Relaxed structures: I4/mmm In(101) on Fm-3m CoSi2(111)

4 cells of In(101) on 3 of CoSi2(111), with [1-1-1] along [1-21]; the film is strained by −1.7% and −2.3% in the plane and +3.4% along its normal. The learned potential PET-MAD placed the film on the substrate, for up to three pairs of terminations. DFT then relaxed up to 6 Å on each side of the interface, with the rest of the substrate held and the rest of the film rigid, and the same atoms of each slab alone.

The interface (Co12In20Si24), relaxed in r2SCAN+rVV10:
56
Lattice="0 6.5009 0 -5.6299 -3.2504 0 0 0 38.4" pbc="T T F"
Si -1.882 -1.083 7.191
Si -3.759 2.168 7.191
Si -0.005 2.168 7.191
Co -3.757 -0.002 7.808
Co -0.004 -0.002 7.808
Co -1.881 3.248 7.808
Si -3.757 -2.167 8.585
Si -1.88 1.083 8.585
Si -0.004 4.333 8.585
Si -3.756 0.002 10.109
Si -0.003 0.002 10.109
Si -1.879 3.252 10.109
Co -3.76 -2.167 10.881
Co -1.883 1.084 10.881
Co -0.007 4.334 10.881
Si -1.88 -1.083 11.648
Si -3.757 2.168 11.648
Si -0.004 2.168 11.648
Si -3.774 -2.161 13.179
Si -1.898 1.09 13.177
Si -0.02 4.34 13.18
Co -1.898 -1.077 13.943
Co -3.773 2.171 13.943
Co -0.022 2.173 13.942
Si -3.773 0.003 14.704
Si -0.017 0.004 14.7
Si -1.895 3.256 14.701
Si -1.889 -1.066 16.209
Si -3.751 2.154 16.211
Si -0.029 2.154 16.21
Co -3.774 -0.008 17.019
Co -1.892 3.256 17.012
Co -0.007 6.494 17.017
Si -3.767 -2.173 17.582
Si -0.013 4.329 17.582
Si -1.898 1.088 17.654
In -4.306 -0.373 19.703
In -5.25 3.002 19.68
In -1.847 3.941 19.699
In -2.036 1.195 20.541
In -4.671 2.355 22.595
In -4.612 -0.835 22.775
In -1.869 3.876 22.811
In -1.737 0.575 23.337
In -3.565 0.499 25.775
In -0.751 2.124 25.775
In -3.565 3.749 25.775
In -0.751 5.374 25.775
In -5.452 -2.741 28.519
In -2.637 -1.116 28.519
In -5.452 0.509 28.519
In -2.637 2.135 28.519
In -4.522 -1.097 31.283
In -1.707 0.528 31.283
In -4.522 2.154 31.283
In -1.707 3.779 31.283

The strained slab of I4/mmm In(101) alone (In20), relaxed in r2SCAN+rVV10:
20
Lattice="0 6.5009 0 -5.6299 -3.2504 0 0 0 24" pbc="T T F"
In -5.42 -2.88 6.506
In -2.599 -1.257 6.508
In -5.416 0.368 6.51
In -2.605 1.995 6.505
In -4.488 -1.267 9.266
In -1.676 0.357 9.267
In -4.495 1.984 9.27
In -1.679 3.602 9.267
In -3.565 0.36 11.986
In -0.75 1.986 11.986
In -3.565 3.611 11.986
In -0.75 5.236 11.986
In -5.452 -2.879 14.731
In -2.637 -1.254 14.731
In -5.452 0.371 14.731
In -2.637 1.996 14.731
In -4.521 -1.235 17.495
In -1.706 0.39 17.495
In -4.521 2.015 17.495
In -1.706 3.64 17.495
